Relaxed structures: In0.5Ga0.5Sb/In0.0625Al0.9375Sb on In0.25Al0.75Sb(001)

Each layer is strained to the substrate's lattice, and an alloy is one quasirandom cell.

A superlattice of the two layers (Al22Ga12In14Sb48), relaxed in r2SCAN:
96
Lattice="8.8459 0 0 0 8.8459 0 0 0 37.4896" pbc="T T T"
Ga 8.824 4.444 0.735
Ga 4.446 8.827 0.748
Ga 4.439 4.439 0.772
In 8.828 8.835 0.793
Sb 2.202 4.428 2.204
Sb 2.329 0.002 2.316
Sb 6.637 4.496 2.281
Sb 6.52 8.765 2.392
Ga 6.593 6.593 3.912
In 6.597 2.246 3.964
In 2.256 2.255 3.959
In 2.246 6.598 3.959
Sb 8.73 6.632 5.467
Sb 0.005 2.205 5.598
Sb 4.535 6.529 5.586
Sb 4.425 2.318 5.718
Ga 4.464 4.466 7.244
In 8.808 4.462 7.23
In 4.461 8.806 7.237
In 8.8 8.798 7.234
Sb 2.31 4.529 8.777
Sb 6.537 4.427 8.889
Sb 2.206 8.739 8.883
Sb 6.632 0.003 8.997
In 2.242 2.244 10.418
Ga 6.598 2.247 10.435
Ga 2.245 6.6 10.418
Ga 6.604 6.605 10.425
Sb 0 6.533 11.866
Sb 8.744 2.318 11.971
Sb 4.427 6.639 11.964
Sb 4.521 2.201 12.07
Ga 4.454 4.455 13.49
Ga 8.805 4.463 13.515
Ga 4.463 8.807 13.535
In 8.812 8.812 13.503
Sb 2.223 4.428 14.932
Sb 2.301 0 15.046
Sb 6.61 4.53 15.054
Sb 6.552 8.736 15.167
In 6.594 2.246 16.69
In 2.255 2.254 16.688
In 2.248 6.596 16.692
Ga 6.593 6.595 16.725
Sb 0.002 2.302 18.331
Sb 8.761 6.544 18.253
Sb 4.503 6.611 18.374
Sb 4.425 2.226 18.454
Al 4.438 4.438 19.937
Al 8.828 4.442 19.891
Al 4.44 8.824 19.899
In 8.832 8.825 19.879
Sb 2.2 4.445 21.421
Sb 6.644 4.425 21.456
Sb 2.291 8.826 21.479
Sb 6.557 8.843 21.514
Al 2.22 2.224 22.948
Al 6.627 2.223 22.987
Al 2.22 6.623 22.986
Al 6.627 6.622 22.994
Sb 0.009 2.209 24.481
Sb 4.413 2.22 24.494
Sb 0.002 6.636 24.496
Sb 4.421 6.625 24.51
Al 0.003 0.003 26.012
Al 4.42 0.003 26.013
Al 0.003 4.419 26.009
Al 4.42 4.419 26.011
Sb 2.21 0 27.537
Sb 6.636 0.002 27.533
Sb 2.221 4.422 27.522
Sb 6.625 4.421 27.518
Al 2.224 2.22 29.044
Al 6.622 2.22 29.044
Al 2.224 6.626 29.044
Al 6.622 6.626 29.044
Sb 0.001 2.291 30.523
Sb 0.002 6.555 30.527
Sb 4.422 2.202 30.582
Sb 4.421 6.644 30.587
In 0.004 0.003 32.137
Al 4.42 0.003 32.127
Al 0.004 4.42 32.122
Al 4.42 4.42 32.087
Sb 2.232 4.413 33.632
Sb 6.616 4.421 33.616
Sb 2.3 0.011 33.747
Sb 6.547 0.003 33.731
Al 2.243 2.246 35.225
Al 6.606 2.246 35.186
Al 2.242 6.602 35.183
Al 6.606 6.601 35.176
Sb 8.844 6.562 36.634
Sb 8.828 2.293 36.668
Sb 4.428 6.615 36.729
Sb 4.446 2.228 36.766
